Relaxed crystal structures

PtZn4 (I4/m), relaxed in r2SCAN:
{"group": "I4/m", "cell": {"a": 6.088, "c": 3.769}, "sites": [["Pt", "2a", 0, 0, 0], ["Zn", "8h", 0.2016, 0.3981, 0]]}

ScAu4 (I4/m), relaxed in r2SCAN:
{"group": "I4/m", "cell": {"a": 6.61, "c": 4.053}, "sites": [["Sc", "2a", 0, 0, 0], ["Au", "8h", 0.2031, 0.3977, 0]]}

TiAu4 (I4/m), relaxed in r2SCAN:
{"group": "I4/m", "cell": {"a": 6.511, "c": 4.007}, "sites": [["Ti", "2a", 0, 0, 0], ["Au", "8h", 0.2061, 0.3949, 0]]}

Li4Pt (I4/m), relaxed in r2SCAN:
{"group": "I4/m", "cell": {"a": 5.991, "c": 4.063}, "sites": [["Pt", "2a", 0, 0, 0], ["Li", "8h", 0.2165, 0.3889, 0]]}

Li (Im-3m), relaxed in r2SCAN:
{"group": "Im-3m", "cell": {"a": 3.477}, "sites": [["Li", "2a", 0, 0, 0]]}

LiAu4 (I4/m), relaxed in PBEsol:
{"group": "I4/m", "cell": {"a": 6.354, "c": 4.032}, "sites": [["Li", "2a", 0, 0, 0], ["Au", "8h", 0.2025, 0.3984, 0]]}

WPd4 (I4/m), relaxed in r2SCAN:
{"group": "I4/m", "cell": {"a": 6.216, "c": 3.831}, "sites": [["W", "2a", 0, 0, 0], ["Pd", "8h", 0.2063, 0.398, 0]]}

TaPd4 (I4/m), relaxed in PBEsol:
{"group": "I4/m", "cell": {"a": 6.23, "c": 3.839}, "sites": [["Ta", "2a", 0, 0, 0], ["Pd", "8h", 0.2031, 0.3997, 0]]}

Li4Ir (I4/m), relaxed in PBEsol:
{"group": "I4/m", "cell": {"a": 5.829, "c": 4.019}, "sites": [["Ir", "2a", 0, 0, 0], ["Li", "8h", 0.216, 0.3931, 0]]}

Li4Pd (I4/m), relaxed in r2SCAN:
{"group": "I4/m", "cell": {"a": 7.46, "c": 2.979}, "sites": [["Pd", "2a", 0, 0, 0], ["Li", "8h", 0.2301, 0.4163, 0]]}

Li4Pd (C2/m), relaxed in r2SCAN:
{"group": "I2/m", "cell": {"a": 8.374, "b": 2.883, "c": 7.039, "beta": 105.63}, "sites": [["Pd", "2a", 0, 0, 0], ["Li", "4i", 0.4196, 0, 0.7728], ["Li", "4i", 0.2253, 0, 0.4024]]}

Li4Rh (I4/m), relaxed in PBEsol:
{"group": "I4/m", "cell": {"a": 7.281, "c": 2.827}, "sites": [["Rh", "2a", 0, 0, 0], ["Li", "8h", 0.2251, 0.4084, 0]]}

LiAg4 (I4/m), relaxed in r2SCAN:
{"group": "I4/m", "cell": {"a": 6.426, "c": 4.056}, "sites": [["Li", "2a", 0, 0, 0], ["Ag", "8h", 0.2016, 0.3997, 0]]}

LuAg4 (I4/m), relaxed in r2SCAN:
{"group": "I4/m", "cell": {"a": 6.706, "c": 4.138}, "sites": [["Lu", "2a", 0, 0, 0], ["Ag", "8h", 0.1964, 0.4023, 0]]}

HfAu4 (I4/m), relaxed in PBEsol:
{"group": "I4/m", "cell": {"a": 6.579, "c": 4.017}, "sites": [["Hf", "2a", 0, 0, 0], ["Au", "8h", 0.2043, 0.3947, 0]]}

MgAg4 (I4/m), relaxed in r2SCAN:
{"group": "I4/m", "cell": {"a": 6.537, "c": 4.074}, "sites": [["Mg", "2a", 0, 0, 0], ["Ag", "8h", 0.2003, 0.4001, 0]]}
